Relaxed structures: I4/mmm Na2HgO2(110) on Pnma Rb2ZnCl4(001)

4 cells of Na2HgO2(110) on 2 of Rb2ZnCl4(001), with [1-1-1] along [010]; the film is strained by +4.3% and −0.5% in the plane and −1.3% along its normal. The learned potential PET-MAD placed the film on the substrate, for up to three pairs of terminations. DFT then relaxed up to 6 Å on each side of the interface, with the rest of the substrate held and the rest of the film rigid, and the same atoms of each slab alone.

The interface (48 Cl, 32 Hg, 64 Na, 64 O, 24 Rb and 12 Zn atoms), relaxed in r2SCAN+rVV10:
244
Lattice="7.1018 0 0 0 18.4319 0 0 0 50.4" pbc="T T F"
Rb 5.348 4.99 7.386
Rb 5.348 14.206 7.386
Cl 3.606 7.662 7.575
Cl 7.058 7.68 7.553
Cl 3.606 16.878 7.575
Cl 7.058 16.896 7.553
Cl 5.316 1.891 8.205
Cl 5.316 11.107 8.205
Cl 1.755 4.457 8.287
Cl 1.755 13.673 8.287
Zn 1.772 6.722 8.454
Zn 1.772 15.938 8.454
Rb 1.779 1.099 8.567
Rb 1.779 10.315 8.567
Zn 5.323 2.568 10.361
Zn 5.323 11.784 10.361
Rb 5.333 8.078 10.543
Rb 5.333 17.294 10.543
Cl 5.314 4.805 10.639
Cl 1.761 7.486 10.617
Cl 5.314 14.021 10.639
Cl 1.761 16.702 10.617
Cl 0.016 1.645 11.376
Cl 3.531 1.634 11.375
Cl 0.016 10.86 11.376
Cl 3.531 10.85 11.375
Rb 1.778 4.444 11.673
Rb 1.778 13.66 11.673
Rb 1.776 9.06 13.539
Rb 1.776 18.276 13.539
Cl 0.038 6.257 13.801
Cl 3.513 6.257 13.801
Cl 0.038 15.473 13.801
Cl 3.513 15.473 13.801
Cl 1.776 2.929 14.623
Cl 1.776 12.145 14.623
Cl 5.326 0.176 14.663
Rb 5.326 3.449 14.727
Cl 5.326 9.392 14.663
Rb 5.326 12.665 14.727
Zn 5.326 7.151 14.791
Zn 5.326 16.367 14.791
Zn 1.776 2.065 16.725
Zn 1.776 11.281 16.725
Rb 1.776 5.767 16.79
Rb 1.776 14.983 16.79
Cl 5.326 6.287 16.893
Cl 1.776 9.04 16.854
Cl 5.326 15.503 16.893
Cl 1.776 18.256 16.854
Cl 3.589 2.959 17.715
Cl 7.064 2.959 17.715
Cl 3.589 12.175 17.715
Cl 7.064 12.175 17.715
Rb 5.326 0.156 17.977
Rb 5.326 9.372 17.977
Rb 5.317 4.916 19.874
Rb 5.315 14.149 19.872
Cl 3.535 7.738 20.19
Cl 0.003 16.995 20.244
Cl 3.655 16.985 20.248
Cl 7.017 7.74 20.267
Rb 1.804 1.354 20.4
Cl 1.759 13.883 20.504
Cl 1.813 4.58 20.63
Rb 1.726 10.542 20.589
Cl 5.233 11.113 20.836
Cl 5.166 1.86 20.894
Zn 1.738 6.772 21.192
Zn 1.837 16.056 21.186
Zn 5.779 2.498 22.996
Zn 4.97 11.698 23.043
Cl 5.743 4.754 23.128
Rb 5.212 8.06 23.239
Cl 4.983 13.958 23.245
Rb 5.537 17.214 23.257
Cl 0.592 1.407 23.436
Cl 1.801 7.197 23.38
Cl 1.865 16.466 23.399
Rb 1.193 13.43 23.633
Cl 3.085 10.68 23.677
Rb 2.285 4.092 23.936
Cl 6.814 10.739 23.924
Cl 4.255 1.552 24.394
O 5.791 16.884 26.267
Na 7.078 0.687 26.4
Hg 5.712 3.875 26.446
O 5.529 8.787 26.396
O 0.523 3.32 26.463
O 3.799 4.444 26.474
Hg 0.338 8.28 26.478
Na 3.496 9.832 26.499
Na 6.191 11.417 26.54
O 0.435 13.634 26.461
Na 5.361 14.432 26.499
Na 0.854 16.142 26.549
Hg 3.914 17.524 26.471
Na 2.585 2.195 26.623
O 4.157 12.339 26.634
Hg 2.301 12.975 26.629
O 2.069 18.206 26.648
Na 4.29 6.82 26.653
O 2.225 7.736 26.65
Na 1.715 5.371 26.752
O 6.702 0.836 28.785
Hg 4.827 1.464 28.844
O 6.53 11.236 28.849
Na 6.152 16.816 28.838
O 2.951 2.096 28.904
Na 0.802 3.001 28.872
Na 3.514 4.514 28.908
Hg 6.589 6.057 28.945
O 4.702 6.649 28.922
Na 2.59 7.614 28.945
Na 5.289 9.105 28.856
O 3.201 10.059 28.887
Hg 1.317 10.646 28.874
Na 4.426 12.178 28.925
Na 7.089 13.759 28.87
O 4.971 14.711 28.858
Hg 3.075 15.293 28.875
O 1.178 15.869 28.889
Na 1.728 18.358 28.913
O 1.373 5.461 28.973
Na 7.061 0.685 31.236
Na 2.608 2.218 31.236
O 0.533 3.235 31.235
Hg 5.725 3.763 31.236
O 3.814 4.281 31.236
Na 1.735 5.293 31.236
Na 4.383 6.826 31.236
O 2.308 7.843 31.235
Hg 0.399 8.371 31.236
O 5.589 8.889 31.236
Na 3.51 9.901 31.236
Na 6.159 11.434 31.236
O 4.084 12.451 31.235
Hg 2.174 12.979 31.236
O 0.263 13.497 31.236
Na 5.286 14.509 31.236
Na 0.833 16.041 31.236
O 5.859 17.059 31.235
Hg 3.95 17.587 31.236
O 2.038 18.105 31.236
O 6.747 0.931 33.572
Hg 4.838 1.459 33.572
O 2.926 1.977 33.573
Na 0.847 2.989 33.572
Na 3.496 4.522 33.572
O 1.421 5.539 33.572
Hg 6.613 6.067 33.572
O 4.701 6.585 33.573
Na 2.623 7.597 33.572
Na 5.271 9.13 33.572
O 3.196 10.147 33.572
Hg 1.287 10.675 33.572
O 6.477 11.193 33.573
Na 4.398 12.205 33.572
Na 7.047 13.738 33.572
O 4.971 14.755 33.572
Hg 3.062 15.283 33.572
O 1.151 15.801 33.573
Na 6.174 16.813 33.572
Na 1.72 18.345 33.572
Na 7.061 0.685 35.909
Na 2.608 2.218 35.909
O 0.533 3.235 35.909
Hg 5.725 3.763 35.909
O 3.814 4.281 35.91
Na 1.735 5.293 35.909
Na 4.383 6.826 35.909
O 2.308 7.843 35.909
Hg 0.399 8.371 35.909
O 5.589 8.889 35.91
Na 3.51 9.901 35.909
Na 6.159 11.434 35.909
O 4.084 12.451 35.909
Hg 2.174 12.979 35.909
O 0.263 13.497 35.91
Na 5.286 14.509 35.909
Na 0.833 16.041 35.909
O 5.859 17.059 35.909
Hg 3.95 17.587 35.909
O 2.038 18.105 35.91
O 6.747 0.931 38.245
Hg 4.838 1.459 38.246
O 2.926 1.977 38.246
Na 0.847 2.989 38.246
Na 3.496 4.522 38.246
O 1.421 5.539 38.245
Hg 6.613 6.067 38.246
O 4.701 6.585 38.246
Na 2.623 7.597 38.246
Na 5.271 9.13 38.246
O 3.196 10.147 38.245
Hg 1.287 10.675 38.246
O 6.477 11.193 38.246
Na 4.398 12.205 38.246
Na 7.047 13.738 38.246
O 4.971 14.755 38.245
Hg 3.062 15.283 38.246
O 1.151 15.801 38.246
Na 6.174 16.813 38.246
Na 1.72 18.345 38.246
Na 7.042 0.674 40.591
Na 2.629 2.23 40.589
O 0.507 3.138 40.587
Hg 5.726 3.76 40.588
O 3.84 4.378 40.584
Na 1.715 5.282 40.591
Na 4.404 6.838 40.589
O 2.282 7.746 40.587
Hg 0.4 8.368 40.588
O 5.616 8.986 40.584
Na 3.491 9.89 40.591
Na 6.18 11.446 40.589
O 4.058 12.354 40.587
Hg 2.175 12.976 40.588
O 0.289 13.594 40.584
Na 5.266 14.498 40.591
Na 0.854 16.054 40.589
O 5.833 16.962 40.587
Hg 3.95 17.584 40.588
O 2.065 18.202 40.584
Na 0.873 2.939 42.915
Na 3.478 4.573 42.912
Na 2.648 7.547 42.915
Na 5.254 9.181 42.912
Na 4.424 12.155 42.915
Na 7.029 13.789 42.912
Na 6.199 16.763 42.915
Na 1.703 18.397 42.912
O 6.706 0.806 42.96
Hg 4.841 1.457 43.016
O 2.973 2.097 42.953
O 1.379 5.414 42.96
Hg 6.617 6.065 43.016
O 4.748 6.705 42.953
O 3.155 10.022 42.96
Hg 1.29 10.673 43.016
O 6.524 11.313 42.953
O 4.93 14.63 42.96
Hg 3.066 15.281 43.016
O 1.197 15.921 42.953

The strained slab of I4/mmm Na2HgO2(110) alone (32 Hg, 64 Na and 64 O atoms), relaxed in r2SCAN+rVV10:
160
Lattice="7.1018 0 0 0 18.4319 0 0 0 30.24" pbc="T T F"
Na 7.085 0.64 6.943
Na 2.585 2.264 6.945
O 0.486 3.116 6.907
Hg 5.723 3.757 6.874
O 3.858 4.397 6.909
Na 1.759 5.249 6.943
Na 4.361 6.872 6.945
O 2.262 7.724 6.907
Hg 0.397 8.365 6.874
O 5.634 9.006 6.909
Na 3.534 9.856 6.943
Na 6.137 11.481 6.945
O 4.038 12.332 6.907
Hg 2.173 12.973 6.874
O 0.308 13.613 6.909
Na 5.31 14.465 6.943
Na 0.81 16.088 6.945
O 5.813 16.94 6.907
Hg 3.948 17.581 6.874
O 2.083 18.222 6.909
O 6.716 0.839 9.266
Hg 4.834 1.454 9.269
O 2.953 2.068 9.267
Na 0.821 2.983 9.271
Na 3.52 4.53 9.271
O 1.389 5.447 9.266
Hg 6.61 6.062 9.269
O 4.728 6.676 9.267
Na 2.596 7.59 9.271
Na 5.296 9.139 9.272
O 3.165 10.055 9.266
Hg 1.284 10.67 9.269
O 6.504 11.284 9.267
Na 4.372 12.198 9.271
Na 7.071 13.746 9.272
O 4.94 14.663 9.266
Hg 3.059 15.278 9.269
O 1.178 15.892 9.267
Na 6.147 16.805 9.271
Na 1.745 18.355 9.272
Na 7.059 0.685 11.616
Na 2.605 2.218 11.615
O 0.53 3.235 11.615
Hg 5.723 3.763 11.616
O 3.811 4.281 11.616
Na 1.732 5.293 11.616
Na 4.381 6.826 11.615
O 2.305 7.843 11.615
Hg 0.396 8.371 11.616
O 5.586 8.889 11.616
Na 3.508 9.901 11.616
Na 6.156 11.434 11.615
O 4.081 12.451 11.615
Hg 2.172 12.979 11.616
O 0.26 13.497 11.616
Na 5.283 14.509 11.616
Na 0.83 16.041 11.615
O 5.856 17.059 11.615
Hg 3.947 17.587 11.616
O 2.035 18.105 11.616
O 6.744 0.931 13.952
Hg 4.835 1.459 13.952
O 2.923 1.977 13.953
Na 0.844 2.989 13.952
Na 3.493 4.522 13.952
O 1.418 5.539 13.952
Hg 6.61 6.067 13.952
O 4.699 6.585 13.953
Na 2.62 7.597 13.952
Na 5.269 9.13 13.952
O 3.193 10.147 13.952
Hg 1.284 10.675 13.952
O 6.474 11.193 13.953
Na 4.395 12.205 13.952
Na 7.044 13.738 13.952
O 4.969 14.755 13.952
Hg 3.059 15.283 13.952
O 1.148 15.801 13.953
Na 6.171 16.813 13.952
Na 1.718 18.345 13.952
Na 7.059 0.685 16.289
Na 2.605 2.218 16.289
O 0.53 3.235 16.289
Hg 5.723 3.763 16.289
O 3.811 4.281 16.289
Na 1.732 5.293 16.289
Na 4.381 6.826 16.289
O 2.305 7.843 16.289
Hg 0.396 8.371 16.289
O 5.586 8.889 16.289
Na 3.508 9.901 16.289
Na 6.156 11.434 16.289
O 4.081 12.451 16.289
Hg 2.172 12.979 16.289
O 0.26 13.497 16.289
Na 5.283 14.509 16.289
Na 0.83 16.041 16.289
O 5.856 17.059 16.289
Hg 3.947 17.587 16.289
O 2.035 18.105 16.289
O 6.744 0.931 18.625
Hg 4.835 1.459 18.626
O 2.923 1.977 18.626
Na 0.844 2.989 18.626
Na 3.493 4.522 18.626
O 1.418 5.539 18.625
Hg 6.61 6.067 18.626
O 4.699 6.585 18.626
Na 2.62 7.597 18.626
Na 5.269 9.13 18.626
O 3.193 10.147 18.625
Hg 1.284 10.675 18.626
O 6.474 11.193 18.626
Na 4.395 12.205 18.626
Na 7.044 13.738 18.626
O 4.969 14.755 18.625
Hg 3.059 15.283 18.626
O 1.148 15.801 18.626
Na 6.171 16.813 18.626
Na 1.718 18.345 18.626
Na 7.039 0.674 20.971
Na 2.626 2.23 20.969
O 0.504 3.138 20.967
Hg 5.723 3.76 20.968
O 3.838 4.378 20.964
Na 1.712 5.282 20.971
Na 4.402 6.838 20.969
O 2.28 7.746 20.967
Hg 0.397 8.368 20.968
O 5.613 8.986 20.964
Na 3.488 9.89 20.971
Na 6.177 11.446 20.969
O 4.055 12.354 20.967
Hg 2.172 12.976 20.968
O 0.287 13.594 20.964
Na 5.263 14.498 20.971
Na 0.851 16.054 20.969
O 5.83 16.962 20.967
Hg 3.948 17.584 20.968
O 2.062 18.202 20.964
O 6.703 0.806 23.34
O 2.97 2.097 23.333
Na 0.87 2.939 23.295
Na 3.475 4.573 23.291
O 1.377 5.414 23.34
O 4.745 6.705 23.333
Na 2.646 7.547 23.295
Na 5.251 9.181 23.291
O 3.152 10.022 23.34
O 6.521 11.313 23.333
Na 4.421 12.155 23.295
Na 7.026 13.789 23.291
O 4.928 14.63 23.34
O 1.194 15.921 23.333
Na 6.197 16.763 23.295
Na 1.7 18.397 23.291
Hg 4.838 1.457 23.396
Hg 6.614 6.065 23.396
Hg 1.288 10.673 23.396
Hg 3.063 15.281 23.396
